Relaxed crystal structures

Ag2TiO3 (C2/c), relaxed in r2SCAN+U:
{"group": "C2/c", "cell": {"a": 17.444, "b": 7.702, "c": 5.012, "beta": 106.56}, "sites": [["Ti", "8f", 0.0767, 0.1207, 0.1285], ["Ag", "8f", 0.088, 0.4086, 0.6003], ["Ag", "8f", 0.2502, 0.3711, 0.262], ["O", "4e", 0, 0.9277, 0.25], ["O", "4e", 0, 0.2646, 0.25], ["O", "8f", 0.1325, 0.3074, 0.0531], ["O", "8f", 0.1342, 0.069, 0.5045]]}

Ag2TiO3 (P-1), relaxed in r2SCAN+U:
{"group": "P-1", "cell": {"a": 9.732, "b": 7.615, "c": 5.013, "alpha": 87.75, "beta": 107.44, "gamma": 114.05}, "sites": [["Ti", "2i", 0.1504, 0.2048, 0.1296], ["Ti", "2i", 0.1514, 0.9597, 0.6433], ["Ag", "2i", 0.1526, 0.4908, 0.5844], ["Ag", "2i", 0.2232, 0.7171, 0.1365], ["Ag", "2i", 0.5025, 0.6201, 0.2546], ["Ag", "2i", 0.501, 0.8788, 0.7638], ["O", "2i", 0, 0.9267, 0.2556], ["O", "2i", -0.0054, 0.2656, 0.2249], ["O", "2i", 0.2639, 0.4481, 0.0472], ["O", "2i", 0.2652, 0.829, 0.5913], ["O", "2i", 0.2643, 0.2101, 0.5138], ["O", "2i", 0.2663, 0.0698, 0.0238]]}

Tl2TiO3 (Pnma), relaxed in r2SCAN+U:
{"group": "Pnma", "cell": {"a": 12.665, "b": 3.567, "c": 9.938}, "sites": [["Ti", "4c", 0.0966, 0.25, 0.0477], ["Tl", "4c", 0.1797, 1.25, 0.6871], ["Tl", "4c", 0.3938, 1.25, 0.8758], ["O", "4c", 0.9605, 0.25, 0.9267], ["O", "4c", 0.1699, 0.25, 0.2118], ["O", "4c", 0.1988, 0.25, 0.9293]]}

Tl2TiO3 (C2/c), relaxed in r2SCAN+U:
{"group": "C2/c", "cell": {"a": 17.349, "b": 10.283, "c": 4.96, "beta": 91.96}, "sites": [["Ti", "8f", 0.0737, 0.0924, 0.0566], ["Tl", "8f", 0.0773, 0.3548, 0.529], ["Tl", "8f", 0.231, 0.1206, 0.7125], ["O", "4e", 0, 0.9465, 0.25], ["O", "4e", 0, 0.2006, 0.25], ["O", "8f", 0.1254, 0.2271, 0.9106], ["O", "8f", 0.1345, 0.0497, 0.3712]]}

Hg2TiO4 (Fddd), relaxed in r2SCAN+U:
{"group": "Fddd", "origin": 2, "cell": {"a": 7.042, "b": 11.545, "c": 10.842}, "sites": [["Ti", "8a", 0.125, 0.125, 0.125], ["Hg", "16g", 0.125, 0.125, 0.4637], ["O", "32h", 0.2694, 0.2136, 0.2276]]}

Ag2TiO3 (Cmcm), relaxed in r2SCAN+U:
{"group": "Cmcm", "cell": {"a": 9.037, "b": 6.898, "c": 6.179}, "sites": [["Ag", "8e", 0.3333, 0, 0], ["Ti", "4c", 0, 0.1438, 0.25], ["O", "4a", 0, 0, 0], ["O", "8g", 0.1675, 0.2889, 0.25]]}

Ag2TiO3 (P63/mcm), relaxed in r2SCAN+U:
{"group": "P6_3/mcm", "cell": {"a": 5.41, "c": 12.69}, "sites": [["Ti", "4d", "1/3", "2/3", 0], ["Ag", "2b", 0, 0, 0], ["Ag", "6g", 0.3641, 0, 0.25], ["O", "12k", 0.4059, 0, 0.0867]]}

Ag2TiO3 (P63cm), relaxed in r2SCAN+U:
{"group": "P6_3cm", "cell": {"a": 5.402, "c": 12.718}, "sites": [["Ti", "4b", "1/3", "2/3", 0], ["Ag", "2a", 0, 0, 0.0886], ["Ag", "6c", 0.3685, 0, 0.2567], ["O", "6c", 0.4188, 0, 0.0924], ["O", "6c", 0.3937, 0, 0.4201]]}

Ag2TiO3 (P63), relaxed in r2SCAN+U:
{"group": "P6_3", "cell": {"a": 5.397, "c": 12.623}, "sites": [["Ag", "2b", "1/3", "2/3", 0], ["Ag", "6c", 0.0209, 0.3317, 0.3235], ["Ti", "2a", 0, 0, 0.0794], ["Ti", "2b", "1/3", "2/3", 0.582], ["O", "6c", 0.061, 0.7279, 0.6619], ["O", "6c", 0.0897, 0.3346, 0.4876]]}
